Relaxed crystal structures

InAl3As4 (P-43m), relaxed in r2SCANh:
{"group": "P-43m", "cell": {"a": 5.767}, "sites": [["In", "1a", 0, 0, 0], ["Al", "3c", 0, 0.5, 0.5], ["As", "4e", 0.2605, 0.2605, 0.2605]]}

ZnAlSbTe (R3m), relaxed in r2SCANh:
{"group": "R3m", "cell": {"a": 4.341, "c": 21.257}, "sites": [["Zn", "3a", 0, 0, 0], ["Al", "3a", 0, 0, 0.4967], ["Sb", "3a", 0, 0, 0.123], ["Te", "3a", 0, 0, 0.6221]]}

CdAlSbTe (R3m), relaxed in r2SCANh:
{"group": "R3m", "cell": {"a": 4.453, "c": 22.216}, "sites": [["Cd", "3a", 0, 0, 0], ["Al", "3a", 0, 0, 0.4946], ["Sb", "3a", 0, 0, 0.1251], ["Te", "3a", 0, 0, 0.614]]}

CdAlSbTe (Pca21), relaxed in r2SCANh:
{"group": "Pca2_1", "cell": {"a": 7.735, "b": 8.99, "c": 7.326}, "sites": [["Al", "4a", 0.084, 0.1147, 0.005], ["Cd", "4a", 0.0791, 0.6474, 0.0149], ["Sb", "4a", 0.097, 0.1111, 0.3697], ["Te", "4a", 0.0674, 0.6327, 0.4039]]}

AgAl3As2Te2 (P-4m2), relaxed in r2SCANh:
{"group": "P-4m2", "cell": {"a": 4.133, "c": 12.399}, "sites": [["Ag", "1a", 0, 0, 0], ["Al", "1d", 0, 0, 0.5], ["Al", "2f", 0.5, 0.5, 0.2782], ["As", "2g", 0, 0.5, 0.3891], ["Te", "2g", 0, 0.5, 0.8506]]}

AgCdAlTe3 (Cm), relaxed in r2SCANh:
{"group": "Cm", "cell": {"a": 14.898, "b": 4.44, "c": 6.469, "beta": 115.72}, "sites": [["Ag", "2a", 0, 0, 0], ["Cd", "2a", 0.3285, 0, 0.3255], ["Al", "2a", 0.6597, 0, 0.6415], ["Te", "2a", 0.1609, 0, 0.8822], ["Te", "2a", 0.502, 0, 0.2583], ["Te", "2a", 0.8235, 0, 0.5884]]}

AgCdAlTe3 (Cc), relaxed in r2SCANh:
{"group": "Cc", "cell": {"a": 7.841, "b": 13.424, "c": 7.841, "beta": 110.96}, "sites": [["Ag", "4a", 0, 0.0868, 0], ["Cd", "4a", 0.0155, 0.414, -0.0014], ["Al", "4a", -0.0024, 0.7503, 0.0072], ["Te", "4a", 0.3817, 0.0888, 0.114], ["Te", "4a", 0.3945, 0.4107, 0.1229], ["Te", "4a", 0.3673, 0.75, 0.1377]]}

AgCdAlTe3 (C222), relaxed in r2SCANh:
{"group": "C222", "cell": {"a": 18.667, "b": 6.32, "c": 6.517}, "sites": [["Cd", "2a", 0, 0, 0], ["Cd", "2c", 0.5, 0, 0.5], ["Ag", "4e", 0.3278, 0, 0], ["Al", "4f", 0.1687, 0, 0.5], ["Te", "8l", 0.0906, 0.24, 0.2559], ["Te", "4k", 0.25, 0.25, 0.727]]}
